Relaxed structures from a DFT study of Ta at the coincidence interface of Cu(111) with N-terminated WC-type TaN(0001)

They can include metastable forms and reference structures, such as a clean host or a free molecule. Learned potentials proposed many of the starting structures, and made any amorphous part.

A periodic cell (Cu83N36Ta28), relaxed in r2SCAN with the first 30 atoms held:
147
Lattice="7.5849 4.3791 0 -7.5849 4.3791 0 0 0 23.9352" pbc="T T T"
Ta 0.839 1.458 19.832
Ta -1.682 2.921 19.832
Ta 3.375 2.921 19.832
Ta -4.218 4.385 19.832
Ta 0.839 4.386 19.832
Ta 5.896 4.386 19.832
Ta -1.69 5.837 19.832
Ta 3.367 5.837 19.832
Ta 0.846 7.3 19.832
N -3.373 2.922 20.979
N 1.684 2.921 20.979
N -0.844 7.301 20.979
N -0.844 1.462 21.097
N -5.901 4.381 21.088
N -0.844 4.381 21.088
N 4.212 4.381 21.088
N -3.372 5.841 21.097
N 1.684 5.841 21.097
Cu 0.449 0.778 22.65
Cu -0.899 2.923 22.65
Cu 4.158 2.923 22.65
Cu -4.611 5.063 22.65
Cu 0.446 5.063 22.65
Cu 5.502 5.063 22.65
Cu -2.079 5.157 22.65
Cu 2.977 5.157 22.65
Cu 1.63 7.302 22.65
Cu -3.373 2.922 22.855
Cu 1.684 2.921 22.855
Cu -0.844 7.301 22.855
Cu -2.142 2.251 0.842
Cu 0.354 2.278 0.828
Cu 2.913 2.252 0.842
Cu -5.944 4.462 0.764
Cu -3.402 4.477 0.818
Cu -0.888 4.462 0.764
Cu 1.657 4.478 0.82
Cu 4.169 4.462 0.764
Cu 6.713 4.476 0.82
Cu 0.383 6.629 0.843
Cu -2.175 6.658 0.827
Cu 2.881 6.658 0.829
Cu -0.925 1.62 2.887
Cu 1.596 1.618 2.865
Cu -4.727 3.82 2.859
Cu -2.188 3.814 2.861
Cu 0.332 3.819 2.856
Cu 2.872 3.815 2.865
Cu 5.387 3.819 2.859
Cu -3.456 6.001 2.885
Cu -0.936 5.997 2.867
Cu 1.601 6.002 2.888
Cu 4.125 5.998 2.866
Cu 0.343 8.191 2.865
Cu 0.304 0.968 4.921
Cu -3.502 3.162 4.916
Cu -0.968 3.161 4.917
Cu 1.562 3.161 4.915
Cu 4.091 3.159 4.926
Cu -2.237 5.348 4.923
Cu -4.763 5.351 4.919
Cu 0.292 5.352 4.915
Cu 2.826 5.352 4.925
Cu 5.351 5.352 4.917
Cu -0.968 7.539 4.917
Cu 1.563 7.538 4.933
Cu -2.284 2.51 6.967
Cu 0.258 2.5 6.97
Cu 2.785 2.5 6.984
Cu -6.053 4.697 6.976
Cu -3.549 4.704 6.976
Cu -1.016 4.699 6.954
Cu 1.516 4.7 6.958
Cu 4.057 4.692 6.96
Cu 6.585 4.704 6.955
Cu -2.272 6.877 6.985
Cu 0.26 6.881 6.982
Cu 2.785 6.884 7.004
Cu -1.087 1.885 9.017
Cu 5.319 4.049 8.994
Cu -2.325 4.064 9.002
Cu 0.191 4.052 8.981
Cu 2.748 4.052 8.98
Cu -1.021 6.213 9.044
Cu 0.229 8.434 8.998
Cu 1.483 1.836 9.066
Cu -4.829 4.065 9.071
Cu 1.473 6.217 9.068
Cu 4.02 6.191 9.055
Cu -3.596 6.252 9.095
Cu 1.41 3.473 10.923
Cu 0.048 1.21 10.994
Cu -3.562 3.329 10.99
Cu 4.032 3.538 10.981
Cu -1.05 7.713 10.994
Cu 1.423 7.745 11.029
Cu -1.086 3.427 11.056
Cu -2.309 5.589 11.051
Cu 2.71 5.612 11.103
Cu 0.206 5.562 11.291
Cu 5.267 5.573 11.258
Ta -4.944 5.693 11.623
N 1.761 2.817 12.745
N -0.811 1.423 12.775
N -3.349 2.895 12.837
N -5.841 4.329 12.772
N -0.82 4.349 12.773
N 4.237 4.344 12.777
N -3.336 5.771 12.785
N 1.712 5.806 12.78
N -0.812 7.26 12.823
Ta 0.854 1.421 14.047
Ta -1.647 2.892 13.998
Ta 0.873 4.338 14.011
Ta 5.928 4.338 13.996
Ta -1.647 5.802 14.04
Ta 3.386 5.801 14.004
Ta 0.867 7.256 14.037
Ta 3.413 2.898 14.054
Ta -4.173 4.319 14.095
N -0.824 1.435 15.501
N -3.347 2.886 15.518
N 1.709 2.889 15.508
N -5.881 4.356 15.525
N -0.818 4.352 15.501
N 4.233 4.356 15.504
N -3.352 5.814 15.528
N 1.702 5.808 15.502
N -0.823 7.274 15.508
Ta 0.855 1.442 16.93
Ta -1.67 2.901 16.924
Ta 3.386 2.903 16.932
Ta -4.198 4.359 16.943
Ta 0.858 4.359 16.921
Ta 5.914 4.361 16.922
Ta -1.67 5.821 16.929
Ta 3.384 5.819 16.925
Ta 0.856 7.279 16.928
N -0.836 1.45 18.344
N -3.361 2.905 18.341
N 1.693 2.909 18.34
N -5.893 4.369 18.349
N -0.834 4.368 18.343
N 4.223 4.37 18.344
N 1.694 5.827 18.344
N -0.835 7.29 18.338
N -3.363 5.831 18.35

A periodic cell (Cu83N36Ta28), relaxed in r2SCAN with the first 30 atoms held:
147
Lattice="7.5849 4.3791 0 -7.5849 4.3791 0 0 0 23.9352" pbc="T T T"
Ta 0.839 1.458 19.832
Ta -1.682 2.921 19.832
Ta 3.375 2.921 19.832
Ta -4.218 4.385 19.832
Ta 0.839 4.386 19.832
Ta 5.896 4.386 19.832
Ta -1.69 5.837 19.832
Ta 3.367 5.837 19.832
Ta 0.846 7.3 19.832
N -3.373 2.922 20.979
N 1.684 2.921 20.979
N -0.844 7.301 20.979
N -0.844 1.462 21.097
N -5.901 4.381 21.088
N -0.844 4.381 21.088
N 4.212 4.381 21.088
N -3.372 5.841 21.097
N 1.684 5.841 21.097
Cu 0.449 0.778 22.65
Cu -0.899 2.923 22.65
Cu 4.158 2.923 22.65
Cu -4.611 5.063 22.65
Cu 0.446 5.063 22.65
Cu 5.502 5.063 22.65
Cu -2.079 5.157 22.65
Cu 2.977 5.157 22.65
Cu 1.63 7.302 22.65
Cu -3.373 2.922 22.855
Cu 1.684 2.921 22.855
Cu -0.844 7.301 22.855
Cu -2.104 2.17 0.833
Cu 0.399 2.197 0.833
Cu 2.953 2.169 0.834
Cu -5.904 4.381 0.767
Cu -3.357 4.397 0.834
Cu -0.844 4.378 0.767
Cu 1.699 4.397 0.834
Cu 4.214 4.382 0.767
Cu 6.755 4.395 0.833
Cu 0.426 6.549 0.834
Cu -2.131 6.576 0.834
Cu 2.926 6.575 0.835
Cu -0.845 1.463 2.882
Cu 1.683 1.458 2.873
Cu -4.647 3.662 2.863
Cu -2.104 3.653 2.872
Cu 0.42 3.657 2.873
Cu 2.964 3.657 2.862
Cu 5.475 3.654 2.874
Cu -3.373 5.842 2.897
Cu -0.848 5.826 2.864
Cu 1.684 5.842 2.898
Cu 4.208 5.837 2.873
Cu 0.426 8.029 2.871
Cu 0.422 0.734 4.921
Cu -3.39 2.937 4.916
Cu -0.84 2.925 4.92
Cu 1.71 2.936 4.915
Cu 4.223 2.928 4.943
Cu -4.64 5.118 4.943
Cu -2.106 5.107 4.943
Cu 0.422 5.105 4.941
Cu 2.958 5.117 4.941
Cu 5.479 5.114 4.921
Cu -0.84 7.277 4.917
Cu 1.682 7.308 4.941
Cu -2.132 2.214 6.952
Cu 0.454 2.209 6.952
Cu 2.972 2.205 7.007
Cu -5.909 4.392 6.994
Cu -3.388 4.396 7.007
Cu -0.841 4.37 6.994
Cu 1.704 4.397 7.003
Cu 4.229 4.391 6.995
Cu 6.743 4.351 6.952
Cu -2.105 6.551 7.008
Cu 0.428 6.554 7.003
Cu 2.934 6.581 7.003
Cu 1.748 1.446 9.066
Ta -0.842 1.464 9.079
Cu -4.647 3.648 9.068
Cu 5.433 3.611 9.066
Cu -2.118 3.718 9.065
Cu 0.431 3.701 9.053
Cu 2.954 3.67 9.068
Cu -3.369 5.844 9.125
Cu -0.827 5.834 9.068
Cu 1.688 5.844 9.122
Cu 4.171 5.827 9.053
Cu 0.462 8.004 9.053
Cu -3.341 2.899 10.989
Cu 1.652 2.912 10.989
Cu -0.834 7.341 10.989
Cu 0.469 0.766 11.23
Cu -0.892 2.949 11.23
Cu 4.128 2.91 11.198
Cu -4.579 5.045 11.199
Cu 0.45 5.092 11.195
Cu 2.959 5.146 11.195
Cu 5.484 5.058 11.233
Cu -2.072 5.196 11.199
Cu 1.656 7.292 11.196
N -0.843 1.463 12.771
N -5.894 4.384 12.764
N -0.846 4.387 12.764
N 4.212 4.378 12.764
N -3.372 5.843 12.772
N 1.685 5.843 12.764
N -3.372 2.93 12.87
N 1.691 2.92 12.871
N -0.849 7.298 12.87
Ta 0.844 1.458 14.024
Ta -1.683 2.925 14.023
Ta 3.375 2.921 14.024
Ta -4.215 4.387 14.024
Ta 0.84 4.384 14.017
Ta 5.896 4.383 14.024
Ta -1.689 5.838 14.024
Ta 3.37 5.838 14.017
Ta 0.845 7.303 14.017
N -0.844 1.462 15.512
N -3.372 2.922 15.514
N 1.685 2.923 15.514
N -5.9 4.38 15.507
N -0.842 4.382 15.508
N 4.212 4.382 15.508
N -3.372 5.841 15.511
N 1.685 5.841 15.506
N -0.843 7.3 15.514
Ta 0.842 1.462 16.927
Ta -1.686 2.921 16.927
Ta 3.37 2.922 16.927
Ta -4.215 4.381 16.927
Ta 0.842 4.381 16.926
Ta 5.899 4.382 16.927
Ta -1.686 5.842 16.927
Ta 3.37 5.841 16.926
Ta 0.842 7.301 16.926
N -0.844 1.462 18.346
N -3.372 2.922 18.339
N 1.684 2.922 18.339
N -5.901 4.382 18.344
N -0.844 4.381 18.344
N 4.213 4.382 18.344
N -3.372 5.841 18.346
N 1.685 5.841 18.345
N -0.844 7.301 18.339

A periodic cell (Cu83N36Ta28), relaxed in r2SCAN with the first 30 atoms held:
147
Lattice="7.5849 4.3791 0 -7.5849 4.3791 0 0 0 23.9352" pbc="T T T"
Ta 0.839 1.458 19.832
Ta -1.682 2.921 19.832
Ta 3.375 2.921 19.832
Ta -4.218 4.385 19.832
Ta 0.839 4.386 19.832
Ta 5.896 4.386 19.832
Ta -1.69 5.837 19.832
Ta 3.367 5.837 19.832
Ta 0.846 7.3 19.832
N -3.373 2.922 20.979
N 1.684 2.921 20.979
N -0.844 7.301 20.979
N -0.844 1.462 21.097
N -5.901 4.381 21.088
N -0.844 4.381 21.088
N 4.212 4.381 21.088
N -3.372 5.841 21.097
N 1.684 5.841 21.097
Cu 0.449 0.778 22.65
Cu -0.899 2.923 22.65
Cu 4.158 2.923 22.65
Cu -4.611 5.063 22.65
Cu 0.446 5.063 22.65
Cu 5.502 5.063 22.65
Cu -2.079 5.157 22.65
Cu 2.977 5.157 22.65
Cu 1.63 7.302 22.65
Cu -3.373 2.922 22.855
Cu 1.684 2.921 22.855
Cu -0.844 7.301 22.855
Cu -2.1 2.17 0.833
Cu 0.402 2.197 0.83
Cu 2.957 2.171 0.828
Cu -5.898 4.38 0.766
Cu -3.353 4.398 0.833
Cu -0.843 4.382 0.767
Cu 1.702 4.398 0.828
Cu 4.216 4.382 0.766
Cu 6.759 4.399 0.832
Cu 0.429 6.55 0.832
Cu -2.128 6.576 0.834
Cu 2.929 6.577 0.834
Cu -0.833 1.468 2.885
Cu 1.69 1.456 2.862
Cu -4.631 3.658 2.871
Cu -2.095 3.656 2.87
Cu 0.424 3.66 2.863
Cu 2.964 3.656 2.861
Cu 5.484 3.661 2.87
Cu -3.368 5.846 2.886
Cu -0.841 5.839 2.871
Cu 1.692 5.84 2.885
Cu 4.219 5.838 2.871
Cu 0.434 8.032 2.869
Cu 0.438 0.735 4.924
Cu -3.358 2.926 4.938
Cu -0.83 2.931 4.928
Cu 1.699 2.926 4.912
Cu 4.227 2.932 4.924
Cu -4.625 5.114 4.928
Cu -2.109 5.122 4.925
Cu 0.429 5.114 4.924
Cu 2.964 5.115 4.927
Cu 5.503 5.126 4.923
Cu -0.83 7.305 4.938
Cu 1.7 7.292 4.924
Cu -5.882 4.352 6.948
Cu -0.858 4.406 6.949
Cu 4.262 4.407 6.947
Cu -2.074 2.209 7.005
Cu 0.437 2.194 6.972
Cu 2.972 2.2 6.971
Cu -3.371 4.397 7.005
Cu 1.698 4.392 6.97
Cu 6.771 4.399 6.997
Cu -2.106 6.583 7
Cu 0.441 6.562 6.998
Cu 2.967 6.559 7.006
Cu 1.715 1.396 8.962
Cu 0.373 3.689 8.964
Cu 3.029 3.705 8.959
Cu 5.511 3.681 9.039
Cu -0.846 5.849 9.041
Cu 0.452 8.017 9.039
Cu -0.793 1.491 9.123
Cu -4.639 3.623 9.052
Cu -2.108 3.699 9.051
Cu 1.71 5.815 9.123
Cu 4.279 5.847 9.051
Cu -3.382 5.865 9.124
Cu -3.353 2.929 10.989
Ta 1.708 2.93 10.993
Cu -0.825 7.308 10.982
Cu 0.459 0.706 11.144
Cu 4.256 2.96 11.145
Cu 0.41 5.124 11.148
Cu -0.903 2.95 11.184
Cu -4.59 5.04 11.186
Cu 5.555 5.099 11.18
Cu -2.095 5.175 11.183
Cu 3.028 5.178 11.184
Cu 1.658 7.272 11.182
N -0.856 1.47 12.765
N -5.886 4.377 12.757
N -0.857 4.372 12.759
N 4.208 4.399 12.757
N -3.371 5.829 12.762
N 1.694 5.849 12.763
N -3.373 2.923 12.862
N 1.683 2.922 12.876
N -0.844 7.301 12.859
Ta 0.83 1.443 14.039
Ta -1.679 2.921 14.015
Ta 3.392 2.923 14.039
Ta -4.218 4.389 14.016
Ta 0.83 4.401 14.04
Ta 5.899 4.378 14.016
Ta -1.684 5.844 14.017
Ta 3.365 5.835 14.016
Ta 0.838 7.303 14.017
N -0.842 1.46 15.506
N -3.373 2.922 15.508
N 1.684 2.922 15.514
N -5.903 4.382 15.505
N -0.842 4.383 15.505
N 4.213 4.379 15.505
N -3.371 5.844 15.506
N 1.681 5.841 15.506
N -0.844 7.301 15.517
Ta 0.842 1.463 16.929
Ta -1.688 2.922 16.925
Ta 3.369 2.922 16.929
Ta -4.215 4.381 16.925
Ta 0.842 4.381 16.929
Ta 5.898 4.381 16.926
Ta -1.687 5.842 16.926
Ta 3.37 5.842 16.925
Ta 0.841 7.301 16.926
N -0.845 1.463 18.345
N -3.373 2.922 18.337
N 1.684 2.922 18.341
N -5.9 4.381 18.344
N -0.845 4.381 18.344
N 4.212 4.382 18.344
N -3.373 5.841 18.345
N 1.685 5.841 18.345
N -0.844 7.301 18.338

A slab (Cu84N36Ta28, net moment 0.1 μB), relaxed in r2SCAN with the first 30 atoms held:
148
Lattice="7.5849 4.3791 0 -7.5849 4.3791 0 0 0 35.15" pbc="T T F"
Ta 0.838 1.462 13.418
Ta -1.683 2.925 13.418
Ta 3.374 2.925 13.418
Ta -4.218 4.389 13.418
Ta 0.839 4.39 13.418
Ta 5.895 4.39 13.418
Ta -1.69 5.841 13.418
Ta 3.366 5.841 13.418
Ta 0.846 7.304 13.418
N -3.373 2.926 14.565
N 1.684 2.925 14.565
N -0.845 7.305 14.565
N -0.845 1.466 14.683
N -5.901 4.385 14.675
N -0.845 4.385 14.675
N 4.212 4.385 14.675
N -3.373 5.845 14.683
N 1.684 5.845 14.683
Cu 0.448 0.782 16.236
Cu -0.899 2.927 16.236
Cu 4.157 2.927 16.236
Cu -4.612 5.067 16.236
Cu 0.445 5.067 16.236
Cu 5.502 5.067 16.236
Cu -2.08 5.161 16.236
Cu 2.977 5.161 16.236
Cu 1.629 7.306 16.236
Cu -3.373 2.926 16.441
Cu 1.684 2.925 16.441
Cu -0.845 7.305 16.441
Ta -0.003 0.006 5.408
N -0.841 1.459 6.312
N -5.911 4.386 6.312
N -0.841 7.312 6.312
N -3.39 2.897 6.455
N 1.666 2.897 6.47
N -0.813 4.386 6.455
N 4.245 4.386 6.47
N -3.39 5.874 6.455
N 1.666 5.875 6.47
Ta 3.373 2.918 7.464
Ta 0.832 4.385 7.464
Ta 3.373 5.852 7.464
Ta -1.699 2.945 7.559
Ta -4.193 4.385 7.558
Ta -1.699 5.825 7.558
Ta 0.853 1.488 7.658
Ta 5.871 4.386 7.658
Ta 0.853 7.283 7.658
N -0.844 1.464 9.09
N -3.367 2.936 9.106
N 1.679 2.917 9.108
N -5.904 4.385 9.09
N -0.857 4.385 9.106
N 4.222 4.385 9.108
N -3.367 5.834 9.106
N 1.679 5.853 9.108
N -0.843 7.307 9.09
Ta 0.842 1.469 10.52
Ta -1.689 2.928 10.502
Ta 3.369 2.925 10.499
Ta -4.213 4.385 10.502
Ta 0.84 4.385 10.498
Ta 5.894 4.385 10.52
Ta -1.689 5.843 10.502
Ta 3.37 5.846 10.499
Ta 0.842 7.302 10.52
N -0.845 1.466 11.935
N -3.374 2.923 11.921
N 1.686 2.93 11.923
N -5.901 4.385 11.934
N -0.842 4.386 11.926
N 4.207 4.385 11.928
N -3.374 5.847 11.927
N 1.686 5.841 11.929
N -0.845 7.305 11.929
Cu -5.901 4.385 18.298
Cu -0.845 4.385 18.298
Cu 4.212 4.385 18.298
Cu -2.103 2.175 18.365
Cu 0.398 2.2 18.365
Cu 2.954 2.175 18.366
Cu -3.358 4.401 18.365
Cu 1.699 4.401 18.365
Cu 6.755 4.401 18.365
Cu -2.13 6.579 18.365
Cu 0.426 6.554 18.365
Cu 2.927 6.579 18.365
Cu -0.845 1.466 20.435
Cu 1.681 1.458 20.411
Cu -4.641 3.661 20.411
Cu -2.101 3.656 20.411
Cu 0.416 3.661 20.411
Cu 2.955 3.656 20.411
Cu 5.472 3.66 20.411
Cu -3.373 5.845 20.435
Cu -0.847 5.837 20.411
Cu 1.684 5.845 20.435
Cu 4.209 5.837 20.411
Cu 0.427 8.036 20.411
Cu 0.423 0.736 22.486
Cu -3.37 2.926 22.473
Cu -0.842 2.928 22.486
Cu 1.686 2.926 22.473
Cu 4.214 2.928 22.486
Cu -4.637 5.115 22.486
Cu -2.106 5.115 22.486
Cu 0.42 5.115 22.486
Cu 2.951 5.115 22.486
Cu 5.477 5.115 22.486
Cu -0.842 7.305 22.473
Cu 1.686 7.307 22.486
Cu -2.107 2.197 24.548
Cu 0.424 2.197 24.548
Cu 2.95 2.197 24.548
Cu -3.37 4.385 24.548
Cu 1.687 4.385 24.548
Cu 6.743 4.385 24.548
Cu -2.105 6.577 24.548
Cu 0.422 6.576 24.548
Cu 2.952 6.577 24.548
Cu -5.899 4.386 24.55
Cu -0.842 4.386 24.55
Cu 4.215 4.386 24.55
Cu -0.839 1.468 26.608
Cu 1.689 1.468 26.609
Cu -4.632 3.658 26.609
Cu -2.104 3.658 26.609
Cu 0.425 3.658 26.609
Cu 2.953 3.658 26.609
Cu 5.481 3.658 26.609
Cu -3.368 5.847 26.608
Cu -0.84 5.847 26.609
Cu 1.689 5.847 26.608
Cu 4.217 5.847 26.609
Cu 0.425 8.037 26.609
Cu 0.424 0.738 28.65
Cu -3.368 2.927 28.65
Cu 1.688 2.927 28.65
Cu -2.104 5.117 28.65
Cu 2.952 5.117 28.65
Cu 5.48 5.117 28.65
Cu -0.84 7.306 28.65
Cu -0.84 2.927 28.65
Cu 4.216 2.927 28.65
Cu -4.633 5.117 28.65
Cu 0.424 5.117 28.65
Cu 1.688 7.306 28.65

A slab (Cu83N36Ta28), relaxed in r2SCAN with the first 30 atoms held:
147
Lattice="7.5849 4.3791 0 -7.5849 4.3791 0 0 0 35.15" pbc="T T F"
Ta 0.838 1.462 13.418
Ta -1.683 2.925 13.418
Ta 3.374 2.925 13.418
Ta -4.218 4.389 13.418
Ta 0.839 4.39 13.418
Ta 5.895 4.39 13.418
Ta -1.69 5.841 13.418
Ta 3.366 5.841 13.418
Ta 0.846 7.304 13.418
N -3.373 2.926 14.565
N 1.684 2.925 14.565
N -0.845 7.305 14.565
N -0.845 1.466 14.683
N -5.901 4.385 14.675
N -0.845 4.385 14.675
N 4.212 4.385 14.675
N -3.373 5.845 14.683
N 1.684 5.845 14.683
Cu 0.448 0.782 16.236
Cu -0.899 2.927 16.236
Cu 4.157 2.927 16.236
Cu -4.612 5.067 16.236
Cu 0.445 5.067 16.236
Cu 5.502 5.067 16.236
Cu -2.08 5.161 16.236
Cu 2.977 5.161 16.236
Cu 1.629 7.306 16.236
Cu -3.373 2.926 16.441
Cu 1.684 2.925 16.441
Cu -0.845 7.305 16.441
N -0.844 1.464 6.496
N -3.372 2.924 6.496
N 1.684 2.924 6.496
N -5.9 4.383 6.495
N -0.844 4.383 6.495
N 4.213 4.383 6.496
N -3.372 5.843 6.495
N 1.684 5.843 6.495
N -0.844 7.303 6.496
Ta 0.84 1.466 7.539
Ta -1.688 2.926 7.539
Ta 3.368 2.926 7.539
Ta -4.217 4.386 7.539
Ta 0.84 4.386 7.539
Ta 5.896 4.386 7.539
Ta -1.688 5.846 7.539
Ta 3.368 5.846 7.539
Ta 0.84 7.306 7.539
N -0.845 1.466 9.103
N -3.373 2.926 9.104
N 1.683 2.926 9.104
N -5.902 4.385 9.104
N -0.845 4.385 9.103
N 4.211 4.385 9.103
N -3.374 5.845 9.103
N 1.683 5.845 9.103
N -0.845 7.305 9.104
Ta 0.841 1.466 10.509
Ta -1.688 2.925 10.509
Ta 3.369 2.925 10.51
Ta -4.216 4.385 10.509
Ta 0.841 4.385 10.509
Ta 5.897 4.385 10.509
Ta -1.687 5.845 10.509
Ta 3.369 5.845 10.509
Ta 0.84 7.305 10.509
N -0.845 1.466 11.931
N -3.373 2.925 11.925
N 1.684 2.925 11.925
N -5.901 4.385 11.93
N -0.844 4.385 11.931
N 4.212 4.385 11.931
N -3.373 5.845 11.931
N 1.684 5.845 11.931
N -0.845 7.304 11.925
Cu -5.9 4.384 18.298
Cu -0.844 4.384 18.299
Cu 4.213 4.383 18.299
Cu -2.099 2.175 18.364
Cu 0.4 2.198 18.367
Cu 2.954 2.175 18.365
Cu -3.356 4.399 18.366
Cu 1.701 4.4 18.367
Cu 6.757 4.401 18.366
Cu -2.128 6.578 18.366
Cu 0.428 6.551 18.363
Cu 2.927 6.577 18.366
Cu -0.843 1.463 20.438
Cu 1.683 1.455 20.412
Cu -4.639 3.658 20.411
Cu -2.099 3.655 20.413
Cu 0.417 3.658 20.409
Cu 2.957 3.655 20.413
Cu 5.474 3.657 20.411
Cu -3.376 5.846 20.43
Cu -0.846 5.835 20.412
Cu 1.686 5.843 20.437
Cu 4.216 5.838 20.407
Cu 0.429 8.028 20.405
Cu 0.428 0.724 22.478
Cu -3.362 2.927 22.476
Cu -0.837 2.927 22.487
Cu 1.69 2.924 22.473
Cu 4.215 2.93 22.489
Cu -4.635 5.115 22.49
Cu -2.109 5.119 22.478
Cu 0.425 5.112 22.486
Cu 2.964 5.118 22.477
Cu 5.486 5.115 22.49
Cu -0.838 7.299 22.476
Cu 1.692 7.3 22.488
Cu 0.428 2.179 24.545
Cu -5.897 4.371 24.548
Cu -3.373 4.388 24.547
Cu -0.85 4.39 24.548
Cu 1.703 4.388 24.544
Cu 4.226 4.388 24.55
Cu 6.749 4.371 24.547
Cu -2.111 6.575 24.546
Cu 2.964 6.576 24.547
Cu -2.099 2.196 24.559
Cu 2.948 2.195 24.557
Cu 0.425 6.566 24.556
Cu -0.868 1.423 26.629
Cu 1.724 1.421 26.629
Cu -4.628 3.65 26.607
Cu -2.15 3.644 26.631
Cu 3.006 3.644 26.63
Cu 5.484 3.653 26.607
Cu -3.36 5.839 26.617
Cu 4.216 5.839 26.621
Cu -0.855 5.888 26.628
Cu 1.71 5.887 26.628
Cu 0.427 8.035 26.618
Ta 0.428 3.65 26.763
Cu 0.429 0.747 28.666
Cu -3.39 2.902 28.677
Cu 4.246 2.902 28.675
Cu -4.599 5.098 28.674
Cu -2.086 5.104 28.667
Cu 2.943 5.103 28.668
Cu 5.455 5.097 28.676
Cu -0.833 7.332 28.674
Cu 1.689 7.332 28.674
Cu -0.871 2.901 28.831
Cu 1.727 2.899 28.828
Cu 0.427 5.151 28.828

A slab (Cu83N36Ta28), relaxed in r2SCAN with the first 30 atoms held:
147
Lattice="7.5849 4.3791 0 -7.5849 4.3791 0 0 0 35.15" pbc="T T F"
Ta 0.838 1.462 13.418
Ta -1.683 2.925 13.418
Ta 3.374 2.925 13.418
Ta -4.218 4.389 13.418
Ta 0.839 4.39 13.418
Ta 5.895 4.39 13.418
Ta -1.69 5.841 13.418
Ta 3.366 5.841 13.418
Ta 0.846 7.304 13.418
N -3.373 2.926 14.565
N 1.684 2.925 14.565
N -0.845 7.305 14.565
N -0.845 1.466 14.683
N -5.901 4.385 14.675
N -0.845 4.385 14.675
N 4.212 4.385 14.675
N -3.373 5.845 14.683
N 1.684 5.845 14.683
Cu 0.448 0.782 16.236
Cu -0.899 2.927 16.236
Cu 4.157 2.927 16.236
Cu -4.612 5.067 16.236
Cu 0.445 5.067 16.236
Cu 5.502 5.067 16.236
Cu -2.08 5.161 16.236
Cu 2.977 5.161 16.236
Cu 1.629 7.306 16.236
Cu -3.373 2.926 16.441
Cu 1.684 2.925 16.441
Cu -0.845 7.305 16.441
Ta 2.525 1.467 5.41
N 1.687 2.92 6.312
N -5.898 4.393 6.311
N -3.382 5.846 6.312
N -0.811 1.467 6.47
N -3.391 2.956 6.47
N -0.862 4.358 6.455
N 4.194 4.356 6.47
N 1.715 5.846 6.455
N -0.862 7.335 6.455
Ta -1.684 2.934 7.464
Ta 5.901 4.378 7.463
Ta 3.36 5.846 7.464
Ta 0.829 4.405 7.559
Ta -1.665 5.845 7.558
Ta 0.829 7.285 7.558
Ta 0.815 1.466 7.659
Ta 3.382 2.948 7.659
Ta -4.204 4.364 7.658
N -0.835 1.466 9.108
N -3.378 2.934 9.109
N 1.685 2.923 9.09
N -5.9 4.388 9.09
N -0.839 4.396 9.106
N 4.207 4.377 9.109
N -3.376 5.845 9.09
N 1.671 5.845 9.106
N -0.839 7.294 9.106
Ta 0.838 1.466 10.52
Ta -1.687 2.926 10.498
Ta 3.37 2.928 10.52
Ta -4.214 4.383 10.52
Ta 0.84 4.388 10.502
Ta 5.898 4.385 10.498
Ta -1.685 5.845 10.502
Ta 3.369 5.845 10.498
Ta 0.839 7.303 10.502
N -0.85 1.466 11.929
N -3.371 2.921 11.923
N 1.683 2.926 11.929
N -5.902 4.385 11.934
N -0.846 4.383 11.926
N 4.214 4.39 11.928
N -3.373 5.845 11.935
N 1.686 5.845 11.927
N -0.846 7.307 11.921
Cu -5.903 4.384 18.298
Cu -0.846 4.384 18.297
Cu 4.211 4.385 18.297
Cu -2.103 2.175 18.365
Cu 0.398 2.2 18.365
Cu 2.953 2.175 18.366
Cu -3.359 4.401 18.365
Cu 1.698 4.401 18.364
Cu 6.754 4.4 18.365
Cu -2.131 6.579 18.366
Cu 0.424 6.554 18.365
Cu 2.926 6.58 18.365
Cu -0.845 1.465 20.434
Cu 1.681 1.458 20.414
Cu -4.642 3.662 20.413
Cu -2.102 3.656 20.411
Cu 0.416 3.66 20.411
Cu 2.954 3.656 20.411
Cu 5.47 3.661 20.41
Cu -3.375 5.845 20.437
Cu -0.849 5.836 20.41
Cu 1.682 5.846 20.434
Cu 4.209 5.839 20.411
Cu 0.426 8.035 20.411
Cu 0.422 0.734 22.488
Cu -3.371 2.927 22.476
Cu -0.841 2.927 22.482
Cu 1.686 2.926 22.476
Cu 4.211 2.928 22.488
Cu -4.638 5.115 22.494
Cu -2.109 5.113 22.488
Cu 0.418 5.115 22.483
Cu 2.949 5.118 22.482
Cu 5.475 5.114 22.484
Cu -0.847 7.303 22.47
Cu 1.684 7.309 22.487
Cu -2.104 2.199 24.544
Cu 0.43 2.194 24.547
Cu -0.841 4.383 24.546
Cu 1.689 4.388 24.544
Cu 4.211 4.39 24.546
Cu 6.742 4.382 24.543
Cu -2.112 6.573 24.547
Cu 0.418 6.578 24.543
Cu 2.951 6.585 24.547
Cu 2.95 2.196 24.558
Cu -5.896 4.389 24.561
Cu -3.372 4.387 24.558
Cu -0.839 1.468 26.593
Cu 1.708 1.456 26.646
Cu 2.95 3.648 26.605
Cu -4.633 3.681 26.646
Cu -2.115 3.662 26.605
Cu 0.423 3.654 26.596
Cu 5.479 3.654 26.594
Cu -3.389 5.836 26.642
Cu -0.844 5.848 26.594
Cu 1.689 5.849 26.593
Cu 4.212 5.848 26.596
Cu 0.431 8.042 26.605
Cu 0.396 0.736 28.615
Cu -3.358 2.906 28.618
Cu -0.84 2.925 28.645
Cu 1.675 2.949 28.618
Cu 4.224 2.949 28.615
Cu -2.083 5.114 28.615
Cu 0.421 5.116 28.65
Cu 2.949 5.119 28.644
Cu 5.477 5.117 28.65
Cu -0.846 7.304 28.642
Cu 1.672 7.285 28.616
